Relaxed structures from a DFT study of Ge on B's site beside a vacancy of N in free-standing monolayer h-BN

They can include metastable forms and reference structures, such as a clean host or a free molecule. Learned potentials proposed many of the starting structures, and made any amorphous part.

A slab (B80GeN80, charge +2), relaxed in HSE06:
161
Lattice="22.4557 0 0 -11.2278 19.4472 0 0 0 16" pbc="T T F"
B 7.521 0.001 8.013
B 9.991 0.002 8.022
B 12.465 0.002 8.026
B 14.935 0.001 8.021
Ge 0 0.364 7.97
N 2.557 1.426 7.984
N 5.032 1.442 8.002
N 7.509 1.444 8.016
N 9.988 1.443 8.025
N 12.468 1.443 8.03
N 14.947 1.444 8.024
N 17.424 1.442 8.005
N 19.9 1.427 7.983
B 3.832 2.183 7.995
B 6.285 2.173 8.011
B 8.754 2.17 8.022
B 11.228 2.169 8.028
B 13.702 2.17 8.028
B 16.171 2.173 8.016
B 18.624 2.183 7.995
B 1.467 2.252 7.981
B 20.99 2.252 7.979
N -1.247 3.595 7.981
N 1.248 3.596 7.984
N 3.766 3.607 7.999
N 6.257 3.609 8.013
N 8.743 3.609 8.023
N 11.228 3.609 8.029
N 13.713 3.609 8.028
N 16.199 3.609 8.016
N 18.69 3.607 7.996
B 0 4.344 7.984
B 2.543 4.348 7.994
B 5.029 4.34 8.008
B 7.509 4.336 8.019
B 9.988 4.334 8.026
B 12.468 4.334 8.028
B 14.947 4.336 8.022
B 17.427 4.34 8.006
B 19.913 4.348 7.989
N 0 5.748 7.988
N -2.503 5.76 7.991
N 2.503 5.76 7.997
N 5.003 5.768 8.01
N 7.495 5.771 8.02
N 9.984 5.771 8.026
N 12.472 5.771 8.027
N 14.961 5.771 8.021
N 17.453 5.768 8.007
B -1.257 6.489 7.99
B 1.257 6.489 7.993
B 3.764 6.494 8.005
B 6.256 6.495 8.015
B 8.743 6.494 8.023
B 11.228 6.494 8.026
B 13.713 6.494 8.023
B 16.199 6.495 8.013
B 18.692 6.494 7.999
N -3.748 7.92 7.999
N -1.249 7.911 7.992
N 1.249 7.911 7.996
N 3.748 7.92 8.006
N 6.244 7.928 8.015
N 8.737 7.931 8.022
N 11.228 7.932 8.023
N 13.719 7.931 8.02
N 16.212 7.928 8.012
B -2.502 8.643 7.995
B 0 8.641 7.994
B 2.502 8.643 8.001
B 5 8.647 8.01
B 17.456 8.647 8.005
B 7.494 8.651 8.018
B 9.984 8.652 8.022
B 12.472 8.652 8.021
B 14.962 8.651 8.015
N -4.992 10.081 8.005
N -2.496 10.074 7.996
N 0 10.071 7.996
N 2.496 10.074 8.002
N 4.992 10.081 8.009
N 7.488 10.088 8.015
N 9.982 10.092 8.018
N 12.474 10.092 8.017
N 14.967 10.089 8.012
B -3.744 10.799 8
B -1.248 10.797 7.996
B 1.248 10.797 7.999
B 3.745 10.799 8.006
B 6.241 10.803 8.011
B 8.735 10.808 8.015
B 11.228 10.809 8.015
B 13.72 10.808 8.013
B 16.215 10.803 8.008
N -6.236 12.242 8.006
N -3.74 12.236 8.001
N -1.246 12.233 7.997
N 1.247 12.233 8.002
N 3.741 12.236 8.007
N 6.237 12.242 8.008
N 8.734 12.251 8.009
N 11.228 12.254 8.009
N 13.722 12.251 8.008
B -7.482 12.958 8.006
B -4.986 12.955 8.003
B -2.492 12.955 8
B 0 12.955 8.001
B 2.493 12.955 8.006
B 4.986 12.955 8.008
B 7.482 12.958 8.007
B 9.98 12.965 8.006
B 12.476 12.965 8.006
N -7.479 14.403 8.002
N -4.982 14.397 8.004
N -2.49 14.395 8.002
N 0 14.395 8.005
N 2.491 14.395 8.009
N 4.982 14.397 8.008
N 7.479 14.403 8.002
N 9.98 14.416 7.998
N 12.476 14.416 7.998
B -8.722 15.111 7.997
B -6.223 15.109 8.002
B -3.732 15.114 8.004
B -1.244 15.116 8.006
B 1.244 15.116 8.01
B 3.732 15.114 8.011
B 6.223 15.109 8.005
B 8.722 15.111 7.997
B 11.228 15.123 7.994
N -8.715 16.564 7.989
N -6.216 16.555 8
N -3.729 16.558 8.007
N -1.243 16.558 8.011
N 1.243 16.558 8.016
N 3.729 16.558 8.015
N 6.217 16.555 8.004
N 8.715 16.564 7.99
N 11.228 16.592 7.984
B -9.956 17.259 7.981
B -7.447 17.261 7.994
B -4.962 17.275 8.005
B -2.481 17.28 8.011
B 0 17.281 8.017
B 2.481 17.28 8.019
B 4.963 17.275 8.011
B 7.447 17.261 7.996
B 9.956 17.259 7.982
N -9.86 18.723 7.973
N -7.414 18.715 7.992
N -4.953 18.722 8.007
N -2.479 18.724 8.016
N 0 18.724 8.023
N 2.479 18.724 8.024
N 4.953 18.722 8.014
N 7.414 18.715 7.994
N 9.86 18.723 7.975
B -8.612 19.415 7.982
B -6.168 19.444 8
B 6.168 19.445 8.005
B 8.612 19.415 7.983

A slab (B80GeN80, charge +1, net moment 1 μB), relaxed in HSE06:
161
Lattice="22.4557 0 0 -11.2278 19.4472 0 0 0 16" pbc="T T F"
B 1.403 2.164 7.69
N 1.245 3.556 7.795
N 3.766 3.6 7.835
B 2.518 4.312 7.829
N 5 5.763 7.846
N 8.722 16.588 7.842
N 9.875 18.768 7.784
N 2.578 1.43 7.865
B 3.823 2.173 7.889
B 6.282 2.17 7.931
B 8.753 2.169 7.945
N 6.258 3.608 7.885
N 8.744 3.609 7.918
B 5.019 4.331 7.853
B 7.504 4.334 7.89
B 9.987 4.334 7.933
N 2.497 5.739 7.868
N 7.495 5.771 7.872
N 9.984 5.774 7.925
B 1.248 6.458 7.931
B 3.751 6.476 7.861
B 6.25 6.491 7.857
B 8.741 6.496 7.895
N 1.246 7.893 7.947
N 3.744 7.91 7.876
N 6.243 7.927 7.859
N 8.737 7.935 7.891
B 2.495 8.627 7.913
B 4.994 8.641 7.868
B 7.491 8.653 7.873
B 9.983 8.659 7.921
N 2.494 10.065 7.924
N 4.991 10.079 7.874
N 7.489 10.093 7.872
N 9.982 10.1 7.918
B 3.741 10.793 7.898
B 6.239 10.806 7.868
B 8.736 10.818 7.889
N 3.74 12.233 7.899
N 6.238 12.247 7.864
N 8.736 12.262 7.881
B 2.492 12.951 7.932
B 4.986 12.957 7.875
B 7.484 12.971 7.863
B 9.982 12.985 7.909
N 2.49 14.392 7.93
N 4.983 14.398 7.868
N 7.483 14.415 7.851
N 9.983 14.435 7.899
B 3.733 15.114 7.897
B 6.225 15.119 7.851
B 8.727 15.139 7.862
N 3.728 16.557 7.902
N 6.217 16.561 7.852
B 2.482 17.279 7.938
B 4.965 17.279 7.892
B 7.453 17.279 7.855
B 9.965 17.315 7.856
N 4.952 18.722 7.932
N 7.415 18.722 7.914
B 8.625 19.435 7.941
B 5.053 0 8.009
B 7.518 0.001 8.001
B 9.991 0 7.984
B 12.465 0 7.967
B 14.938 0.001 7.958
B 17.403 0 7.962
Ge 0 0.487 7.987
N 5.04 1.442 7.952
N 7.512 1.443 7.959
N 9.989 1.443 7.962
N 12.467 1.443 7.973
N 14.943 1.443 7.994
N 17.415 1.442 8.028
B 11.228 2.169 7.964
B 13.703 2.169 7.994
B 16.174 2.17 8.034
N 11.228 3.61 7.96
N 13.712 3.61 8.014
B 0 4.284 8.004
B 12.469 4.335 7.99
N 0 5.715 8.005
N 12.472 5.774 7.996
B 11.228 6.498 7.959
B 13.715 6.496 8.034
N 11.228 7.938 7.958
N 13.719 7.935 8.034
B 0 8.622 8.008
B 12.473 8.659 7.995
N 0 10.06 8.011
N 12.474 10.1 7.993
B -1.246 10.786 8.05
B 1.247 10.786 7.968
B 11.228 10.822 7.953
B 13.721 10.818 8.029
N -1.245 12.226 8.049
N 1.247 12.226 7.971
N 11.228 12.267 7.951
N 13.72 12.261 8.033
B 0.001 12.949 8.011
B 12.474 12.985 7.998
N 0.001 14.39 8.008
N 12.473 14.435 8.012
B -1.243 15.113 8.037
B 1.244 15.113 7.967
B 11.228 15.159 7.958
N -1.242 16.555 8.025
N 1.243 16.555 7.964
N 11.228 16.622 7.966
B -2.482 17.279 8.037
B 0 17.279 7.991
N -4.951 18.722 8.031
N -2.477 18.722 8.01
N 0 18.721 7.98
N 2.478 18.722 7.95
B -8.626 19.434 8.038
N 19.877 1.428 8.133
B 18.632 2.172 8.104
N 16.197 3.608 8.079
B 14.951 4.334 8.056
B 17.436 4.331 8.125
N -2.498 5.739 8.134
N 14.961 5.771 8.07
N 17.455 5.763 8.129
B -1.248 6.458 8.078
B 16.205 6.491 8.1
B 18.704 6.475 8.129
N -3.744 7.91 8.114
N -1.246 7.893 8.065
N 16.213 7.927 8.095
B -2.495 8.627 8.091
B 17.462 8.641 8.104
B 14.965 8.653 8.064
N -4.991 10.079 8.097
N -2.493 10.065 8.083
N 14.967 10.093 8.06
B -6.238 10.806 8.081
B -3.741 10.793 8.093
N -6.238 12.247 8.083
N -3.739 12.233 8.091
B -7.484 12.971 8.066
B -4.985 12.957 8.093
B -2.491 12.951 8.073
N -7.483 14.415 8.079
N -4.982 14.398 8.097
N -2.489 14.392 8.071
B -8.727 15.138 8.063
B -6.225 15.119 8.096
B -3.732 15.115 8.083
N -8.722 16.587 8.096
N -6.217 16.561 8.1
N -3.728 16.557 8.07
B -9.965 17.313 8.089
B -7.453 17.278 8.097
B -4.965 17.279 8.071
N -7.415 18.722 8.055
N -1.247 3.555 8.211
N 18.689 3.6 8.16
B 19.937 4.311 8.173
N -9.875 18.765 8.183
B 21.052 2.163 8.31

A slab (B80GeN80, charge +1, net moment 1 μB), relaxed in HSE06:
161
Lattice="22.4557 0 0 -11.2278 19.4472 0 0 0 16" pbc="T T F"
B 7.497 0 7.43
B 9.984 0.001 7.4
B 12.472 0.001 7.41
N 7.487 1.443 7.436
N 9.981 1.443 7.406
N 12.475 1.443 7.416
B 8.737 2.165 7.427
B 11.228 2.165 7.419
B 13.719 2.165 7.447
N 11.228 3.605 7.445
N -1.246 16.563 7.426
N 1.247 16.563 7.433
B -2.491 17.284 7.427
B 0 17.284 7.415
B 2.491 17.284 7.442
N -2.49 18.726 7.408
N 0 18.727 7.399
N 2.491 18.727 7.426
B 14.959 0.001 7.455
N 4.992 1.442 7.528
N 14.969 1.443 7.462
B 6.248 2.165 7.484
B 16.208 2.165 7.514
N 6.239 3.603 7.504
N 8.734 3.605 7.452
N 13.722 3.604 7.472
N 16.217 3.603 7.533
B 7.492 4.327 7.488
B 9.983 4.327 7.463
B 12.474 4.326 7.473
B 14.964 4.327 7.513
N 7.487 5.764 7.517
N 9.981 5.766 7.499
N 12.475 5.766 7.508
N 14.969 5.764 7.54
B 8.736 6.487 7.523
B 11.228 6.487 7.521
B 13.72 6.487 7.538
N -1.247 12.239 7.537
N 1.248 12.239 7.537
B -2.494 12.961 7.527
B 0 12.961 7.516
B 2.495 12.961 7.529
N -4.988 14.401 7.543
N -2.494 14.401 7.489
N 0 14.401 7.476
N 2.494 14.401 7.496
B -3.74 15.121 7.495
B -1.246 15.122 7.461
B 1.247 15.122 7.466
B 3.74 15.121 7.508
N -3.739 16.563 7.461
N 3.739 16.563 7.479
B -4.981 17.281 7.492
B 4.981 17.281 7.514
N -4.977 18.726 7.464
N 4.977 18.726 7.491
B -6.21 19.444 7.524
N 17.464 1.442 7.558
B 3.765 2.168 7.606
B 18.692 2.168 7.632
N 3.742 3.599 7.606
N 18.714 3.599 7.632
B 5.002 4.327 7.557
B 17.454 4.327 7.585
N 2.496 5.757 7.648
N 4.992 5.761 7.571
N 17.464 5.761 7.597
B 3.751 6.486 7.606
B 6.244 6.487 7.551
B 16.212 6.486 7.575
B 18.705 6.485 7.627
N -3.743 7.919 7.618
N -1.248 7.917 7.641
N 1.249 7.917 7.635
N 3.744 7.919 7.601
N 6.24 7.923 7.57
N 8.734 7.926 7.558
N 11.228 7.927 7.561
N 13.722 7.926 7.571
N 16.216 7.923 7.589
B -2.498 8.643 7.619
B 0 8.643 7.625
B 2.499 8.643 7.608
B 4.995 8.644 7.585
B 7.489 8.647 7.575
B 9.982 8.648 7.578
B 12.474 8.648 7.584
B 14.967 8.646 7.589
B 17.462 8.644 7.601
N -4.991 10.082 7.596
N -2.495 10.079 7.593
N 0 10.078 7.591
N 2.496 10.079 7.586
N 4.991 10.082 7.585
N 7.487 10.086 7.599
N 9.981 10.088 7.619
N 12.475 10.088 7.623
N 14.969 10.086 7.608
B -6.239 10.804 7.601
B -3.744 10.802 7.582
B -1.248 10.801 7.574
B 1.248 10.801 7.572
B 3.744 10.802 7.576
B 6.24 10.804 7.595
B 8.735 10.807 7.625
B 11.228 10.808 7.645
B 13.721 10.807 7.63
N -6.238 12.244 7.6
N -3.742 12.24 7.556
N 3.743 12.241 7.556
N 6.239 12.244 7.6
B -7.485 12.963 7.634
B -4.989 12.961 7.566
B 4.99 12.961 7.57
B 7.485 12.963 7.637
N -7.484 14.406 7.643
N 4.988 14.401 7.554
B -6.233 15.118 7.583
B 6.233 15.118 7.597
N -6.23 16.561 7.566
N 6.23 16.561 7.586
N -7.448 18.72 7.618
N 7.448 18.72 7.642
B 6.21 19.444 7.551
N 2.49 1.429 7.703
N 19.967 1.429 7.722
B 1.324 2.205 7.747
N -1.237 3.593 7.74
N 1.238 3.593 7.729
B 0 4.341 7.725
B 2.513 4.331 7.663
B 19.943 4.331 7.682
N -2.495 5.757 7.665
N 0 5.757 7.692
B -1.252 6.488 7.67
B 1.253 6.488 7.661
N 8.735 12.249 7.66
N 13.721 12.249 7.659
N 11.228 12.25 7.695
B 9.982 12.969 7.708
B 12.475 12.969 7.707
N 7.484 14.406 7.652
B -8.728 15.122 7.722
B 8.729 15.122 7.73
B -7.469 17.273 7.65
B 7.469 17.273 7.67
B 21.134 2.204 7.76
N 9.982 14.415 7.769
N 12.475 14.415 7.765
B 11.228 15.134 7.831
N -8.723 16.567 7.758
N 8.724 16.567 7.772
B -8.666 19.418 7.786
B 8.667 19.418 7.805
B -9.96 17.282 7.932
B 9.962 17.281 7.94
N 11.229 16.586 7.954
N -9.868 18.722 8.053
N 9.87 18.721 8.063
Ge 0.003 0.342 8.601

A slab (B80GeN80), relaxed in HSE06:
161
Lattice="22.4557 0 0 -11.2278 19.4472 0 0 0 16" pbc="T T F"
B 1.351 2.094 7.484
N 2.585 1.426 7.717
B 3.81 2.161 7.746
N 1.236 3.526 7.668
N 3.762 3.595 7.694
B 2.493 4.282 7.717
B 5.007 4.322 7.747
N 9.88 18.8 7.737
N 5.044 1.44 7.82
N 7.515 1.441 7.825
N 9.99 1.442 7.848
B 6.277 2.166 7.804
B 8.752 2.167 7.83
N 6.257 3.606 7.775
N 8.744 3.61 7.828
B 7.499 4.331 7.807
N 2.491 5.723 7.805
N 4.997 5.759 7.782
N 7.493 5.772 7.823
B 3.74 6.46 7.814
B 6.243 6.487 7.82
B 5.045 -0.001 7.889
B 7.515 -0.002 7.856
B 9.99 -0.002 7.856
B 12.467 -0.001 7.891
N 12.467 1.442 7.9
B 11.229 2.168 7.876
N 11.229 3.611 7.887
B 9.986 4.334 7.864
B 12.471 4.334 7.936
N 9.984 5.776 7.881
B 1.24 6.434 7.893
B 8.738 6.497 7.864
B 11.228 6.5 7.925
N 1.244 7.88 7.918
N 3.74 7.902 7.86
N 6.241 7.926 7.858
N 8.736 7.938 7.891
N 11.228 7.942 7.944
B 2.49 8.614 7.895
B 4.988 8.635 7.872
B 7.488 8.655 7.887
B 9.982 8.664 7.927
N 2.492 10.057 7.914
N 4.99 10.076 7.899
N 7.488 10.096 7.91
N 9.982 10.107 7.945
B 1.245 10.778 7.934
B 3.739 10.788 7.908
B 6.237 10.807 7.909
B 8.735 10.826 7.931
N 1.246 12.221 7.926
N 3.74 12.229 7.912
N 6.238 12.249 7.916
N 8.737 12.27 7.937
B 0 12.943 7.932
B 2.491 12.947 7.913
B 4.986 12.958 7.91
B 7.485 12.982 7.922
N -2.489 14.388 7.943
N 0 14.385 7.912
N 2.49 14.388 7.903
N 4.983 14.398 7.904
N 7.485 14.424 7.912
N 9.985 14.451 7.949
B -1.244 15.11 7.913
B 1.244 15.11 7.9
B 3.734 15.114 7.902
B 6.228 15.126 7.901
B 8.732 15.162 7.913
N -3.726 16.555 7.928
N -1.242 16.552 7.889
N 1.242 16.552 7.889
N 3.727 16.555 7.905
N 6.216 16.563 7.9
N 8.726 16.605 7.879
B -4.967 17.28 7.947
B -2.483 17.277 7.89
B 0 17.276 7.88
B 2.483 17.277 7.9
B 4.968 17.28 7.921
B 7.458 17.291 7.903
B 9.971 17.365 7.861
N -4.95 18.721 7.893
N -2.476 18.719 7.861
N 0.001 18.719 7.869
N 2.477 18.72 7.909
B 2.587 0 7.997
B 14.941 -0.001 7.953
B 17.411 -0.001 8.017
B 19.87 0 7.993
Ge 0 0.607 8.012
N 14.942 1.442 7.983
B 13.706 2.168 7.951
N 13.713 3.61 7.972
B -0.002 4.233 7.993
B 14.957 4.331 8.036
N -0.001 5.69 7.988
N 12.473 5.776 7.953
N 14.962 5.771 8.045
B 13.718 6.497 8.002
N -1.244 7.881 8.037
N 13.72 7.938 8.008
B -2.49 8.615 8.05
B 0 8.607 7.974
B 12.474 8.664 7.982
B 14.968 8.655 8.035
N -4.989 10.077 8.041
N -2.492 10.058 8.017
N 0 10.051 7.963
N 12.474 10.107 7.995
N 14.968 10.096 8.032
B -6.237 10.808 8.035
B -3.738 10.788 8.02
B -1.245 10.778 7.981
B 11.228 10.833 7.977
B 13.721 10.827 8.021
N -6.237 12.25 8.03
N -3.739 12.23 7.997
N -1.246 12.221 7.958
N 11.228 12.278 7.989
N 13.72 12.27 8.033
B -2.491 12.947 7.967
B -7.484 12.982 8.038
B -4.985 12.958 8.009
B 9.983 13.004 7.959
B 12.474 13.004 8.024
N -7.483 14.424 8.05
N -4.981 14.398 7.998
N 12.472 14.451 8.046
B -6.226 15.126 8.026
B -3.733 15.114 7.957
B 11.229 15.194 8.002
N -6.214 16.564 8.018
N 11.229 16.649 8.007
N -7.414 18.725 7.982
N 4.95 18.721 7.964
N 7.415 18.725 7.975
N 17.412 1.44 8.084
B 16.179 2.166 8.054
N 16.198 3.606 8.091
N 17.457 5.759 8.136
B -1.241 6.434 8.072
B 16.211 6.487 8.082
B 18.714 6.461 8.128
N -3.741 7.903 8.084
N 16.214 7.926 8.064
B 17.467 8.635 8.065
B -8.729 15.163 8.07
N -8.722 16.605 8.108
B -7.455 17.292 8.053
B -9.967 17.366 8.147
B 18.643 2.162 8.198
N 18.689 3.595 8.246
B 17.447 4.322 8.161
B 19.959 4.283 8.247
N -2.493 5.724 8.154
N 19.867 1.426 8.27
N -1.24 3.528 8.318
N -9.874 18.801 8.279
B 21.097 2.098 8.516

A slab (B80GeN80, charge -1, net moment 1 μB), relaxed in r2SCAN+rVV10:
161
Lattice="22.4948 0 0 -11.2474 19.4811 0 0 0 16" pbc="T T F"
B 7.47 -0.001 7.111
B 9.989 0 7.094
B 12.507 0 7.095
B 15.026 -0.002 7.114
N 7.46 1.442 7.122
N 9.987 1.443 7.099
N 12.509 1.443 7.092
N 15.036 1.441 7.105
B 8.721 2.157 7.126
B 11.248 2.158 7.107
B 13.775 2.157 7.106
B 16.312 2.152 7.138
N 11.248 3.601 7.139
N 13.765 3.6 7.132
N -1.254 16.602 7.138
B -2.511 17.321 7.127
B 0.001 17.322 7.125
B 2.512 17.321 7.148
N -5.026 18.762 7.131
N -2.513 18.764 7.099
N 0.001 18.764 7.095
N 2.515 18.763 7.108
N 5.027 18.761 7.146
N 4.921 1.441 7.18
N 17.575 1.439 7.163
B 3.621 2.142 7.244
B 18.876 2.141 7.22
B 6.185 2.153 7.167
N 6.214 3.598 7.211
N 8.731 3.601 7.167
N 16.283 3.598 7.16
N 18.798 3.593 7.246
B 7.47 4.315 7.216
B 9.989 4.318 7.179
B 12.507 4.318 7.157
B 15.026 4.315 7.164
B 17.543 4.309 7.221
N 9.993 5.762 7.234
N 12.503 5.762 7.207
N 15.012 5.761 7.208
B 13.758 6.481 7.232
N -2.504 14.438 7.21
N 0 14.44 7.216
N 2.504 14.438 7.25
B -3.759 15.158 7.206
B -1.253 15.16 7.186
B 1.254 15.16 7.205
N -3.761 16.6 7.158
N 1.255 16.602 7.152
N 3.762 16.599 7.195
B -5.021 17.32 7.178
B 5.022 17.32 7.211
B -6.294 19.478 7.177
B 6.296 19.477 7.182
N 2.341 1.43 7.289
N 20.156 1.429 7.28
B -0.985 2.155 7.308
B 0.985 2.154 7.32
N 3.699 3.594 7.291
B 4.953 4.309 7.279
N 4.978 5.76 7.339
N 7.484 5.76 7.274
N 17.518 5.76 7.267
B -3.73 6.486 7.335
B 6.23 6.479 7.327
B 8.738 6.481 7.283
B 11.248 6.481 7.251
B 16.267 6.48 7.253
N -3.742 7.937 7.341
N 8.743 7.925 7.34
N 11.248 7.925 7.315
N 13.752 7.926 7.286
N 16.255 7.928 7.288
B 12.5 8.648 7.332
B 15.003 8.65 7.303
B -4.992 8.654 7.314
N -4.997 10.101 7.315
N -2.5 10.113 7.338
N 14.998 10.095 7.338
B -6.248 10.821 7.327
B -3.751 10.829 7.311
B -1.251 10.834 7.335
N -6.251 12.265 7.33
N -3.752 12.272 7.281
N -1.251 12.277 7.286
N 1.251 12.278 7.312
N 3.752 12.272 7.342
B -5.004 12.992 7.289
B -2.503 12.996 7.258
B 0 12.998 7.271
B 2.504 12.996 7.302
N -5.006 14.434 7.258
N 5.006 14.434 7.316
B -6.261 15.157 7.304
B 3.759 15.158 7.253
N -6.264 16.596 7.265
N 6.264 16.595 7.309
N -7.527 18.758 7.278
N 7.528 18.757 7.294
N -1.205 3.613 7.432
B -2.454 4.312 7.367
B 2.454 4.312 7.406
N -2.483 5.772 7.394
N 2.482 5.771 7.442
B -1.248 6.511 7.441
B 3.73 6.485 7.4
N 3.743 7.936 7.411
N 6.241 7.927 7.366
N -1.251 7.957 7.419
N 1.25 7.957 7.449
B 7.492 8.649 7.372
B 9.996 8.648 7.36
B -2.499 8.668 7.368
B 0 8.673 7.42
B 2.499 8.668 7.421
B 4.993 8.654 7.39
N 0 10.117 7.376
N 2.5 10.113 7.39
N 4.998 10.1 7.389
N 7.497 10.094 7.405
N 9.998 10.091 7.424
N 12.498 10.091 7.396
B 1.251 10.835 7.362
B 3.751 10.829 7.375
B 6.249 10.821 7.398
B 8.748 10.818 7.44
B 11.248 10.817 7.45
B 13.747 10.819 7.39
N 6.251 12.264 7.397
N 13.746 12.261 7.437
B 5.005 12.992 7.352
B 7.503 12.988 7.446
B 14.993 12.989 7.387
N -7.504 14.429 7.392
N 7.504 14.428 7.447
B 6.261 15.156 7.358
B -7.522 17.321 7.36
B 7.523 17.32 7.391
N 1.204 3.613 7.452
B -0.001 4.372 7.472
N -0.001 5.812 7.488
B 1.247 6.511 7.468
N 8.75 12.26 7.485
N 11.249 12.258 7.526
B 10.001 12.989 7.549
B 12.496 12.99 7.524
B 8.755 15.157 7.546
B 13.741 15.157 7.509
N -8.754 16.591 7.528
B -8.791 19.471 7.491
B 8.794 19.472 7.494
N 10.001 14.427 7.627
N 12.496 14.428 7.604
N 8.756 16.59 7.557
B 11.249 15.167 7.709
B -9.986 17.337 7.8
B 9.99 17.338 7.812
N 11.25 16.597 7.872
N -9.91 18.747 7.954
N 9.915 18.749 7.956
Ge 0.004 0.268 8.908

A slab (B80GeN80, charge -1, net moment 1 μB), relaxed in r2SCAN+rVV10:
161
Lattice="22.4948 0 0 -11.2474 19.4811 0 0 0 16" pbc="T T F"
N -2.491 18.755 7.247
N 0 18.755 7.246
B -1.247 19.479 7.245
N 7.508 1.443 7.27
N 10.001 1.443 7.252
N 12.494 1.443 7.265
N 14.987 1.443 7.299
B 6.255 2.163 7.323
B 8.751 2.166 7.273
B 11.248 2.166 7.27
B 13.744 2.165 7.293
B 16.241 2.163 7.35
N 8.751 3.611 7.307
N 11.248 3.612 7.3
N 13.744 3.611 7.323
B 9.998 4.334 7.32
B 12.497 4.334 7.327
N -2.496 14.421 7.332
N 0 14.419 7.321
N 2.497 14.421 7.346
B -3.746 15.146 7.34
B -1.248 15.143 7.304
B 1.249 15.143 7.312
N -3.741 16.587 7.301
N -1.247 16.586 7.268
N 1.247 16.586 7.278
N 3.742 16.587 7.326
B -4.994 17.312 7.333
B -2.496 17.31 7.268
B 0 17.31 7.261
B 2.497 17.31 7.288
N -4.98 18.754 7.294
N 2.492 18.755 7.27
N 4.981 18.754 7.325
B -3.741 19.478 7.264
B 1.248 19.479 7.257
B 3.741 19.478 7.293
N 5.017 1.442 7.35
N 17.478 1.442 7.377
N 6.253 3.61 7.363
N 16.242 3.609 7.385
B 7.498 4.331 7.351
B 14.997 4.331 7.368
N 7.5 5.777 7.391
N 9.999 5.779 7.359
N 12.497 5.779 7.364
N 14.995 5.776 7.402
B 6.248 6.494 7.443
B 8.748 6.5 7.392
B 11.248 6.503 7.381
B 13.747 6.5 7.397
B 16.248 6.494 7.45
N 8.75 7.945 7.43
N 11.248 7.947 7.423
N 13.746 7.945 7.431
B 9.998 8.671 7.448
B 12.497 8.671 7.448
N -3.746 12.258 7.411
N -1.248 12.254 7.396
N 1.249 12.254 7.402
N 3.747 12.258 7.426
B -4.997 12.985 7.422
B -2.497 12.978 7.378
B 0 12.976 7.372
B 2.498 12.978 7.39
B 4.998 12.985 7.439
N -4.994 14.425 7.394
N 4.994 14.425 7.415
B 3.747 15.146 7.361
B -6.245 15.154 7.445
N -6.236 16.59 7.418
N 6.236 16.59 7.443
B 4.994 17.312 7.361
B -6.233 19.476 7.355
B 6.233 19.476 7.382
B 3.762 2.158 7.456
B 18.733 2.158 7.475
N 3.757 3.604 7.513
N 18.739 3.604 7.529
B 4.998 4.324 7.45
B 17.497 4.324 7.466
N 5.001 5.77 7.48
N 17.494 5.77 7.49
B 3.745 6.48 7.54
B 18.751 6.48 7.545
N -3.747 7.928 7.518
N 3.748 7.928 7.52
N 6.25 7.939 7.46
N 16.246 7.939 7.46
B -2.496 8.644 7.527
B 2.497 8.644 7.531
B -4.996 8.654 7.48
B 4.997 8.654 7.485
B 7.499 8.665 7.455
B 14.997 8.665 7.454
N -4.998 10.098 7.464
N -2.497 10.09 7.475
N 0 10.087 7.489
N 2.498 10.09 7.483
N 4.999 10.098 7.474
N 7.5 10.109 7.48
N 9.999 10.114 7.496
N 12.497 10.114 7.494
N 14.995 10.109 7.473
B -6.248 10.827 7.466
B -3.746 10.815 7.45
B -1.248 10.81 7.454
B 1.249 10.81 7.459
B 3.747 10.815 7.461
B 6.249 10.827 7.477
B 8.75 10.84 7.508
B 11.248 10.844 7.527
B 13.746 10.84 7.503
N -6.248 12.269 7.463
N 6.249 12.269 7.477
N 8.751 12.281 7.549
N 13.745 12.281 7.541
B -7.499 13.002 7.509
B 7.5 13.002 7.522
N -7.496 14.441 7.521
N 7.497 14.441 7.537
B 6.246 15.154 7.466
B -7.489 17.319 7.513
B 7.49 17.319 7.534
N -7.457 18.753 7.46
N 7.458 18.753 7.482
N 2.535 1.437 7.551
N 19.96 1.436 7.565
B 2.496 4.301 7.647
N -2.498 5.755 7.625
N 2.499 5.755 7.62
B -1.246 6.469 7.649
B 1.247 6.469 7.647
N -1.248 7.919 7.581
N 1.249 7.919 7.582
B 0 8.641 7.555
N 11.248 12.285 7.59
B 10 13.018 7.61
B 12.496 13.018 7.605
B -8.747 15.182 7.62
B 8.749 15.182 7.632
B -8.709 19.465 7.649
B 20 4.301 7.656
N 0.001 5.744 7.715
N 10 14.457 7.685
N 12.497 14.457 7.679
N -8.739 16.615 7.651
N 8.74 16.615 7.666
B 8.71 19.465 7.664
B 1.291 2.111 7.835
B 21.206 2.111 7.842
N -1.255 3.571 7.806
N 1.256 3.571 7.8
B 0.001 4.287 7.798
B 11.248 15.207 7.759
N 11.249 16.64 7.892
B -9.985 17.388 7.853
B 9.987 17.388 7.86
N -9.901 18.798 7.958
N 9.904 18.798 7.966
Ge 0.004 0.579 8.756
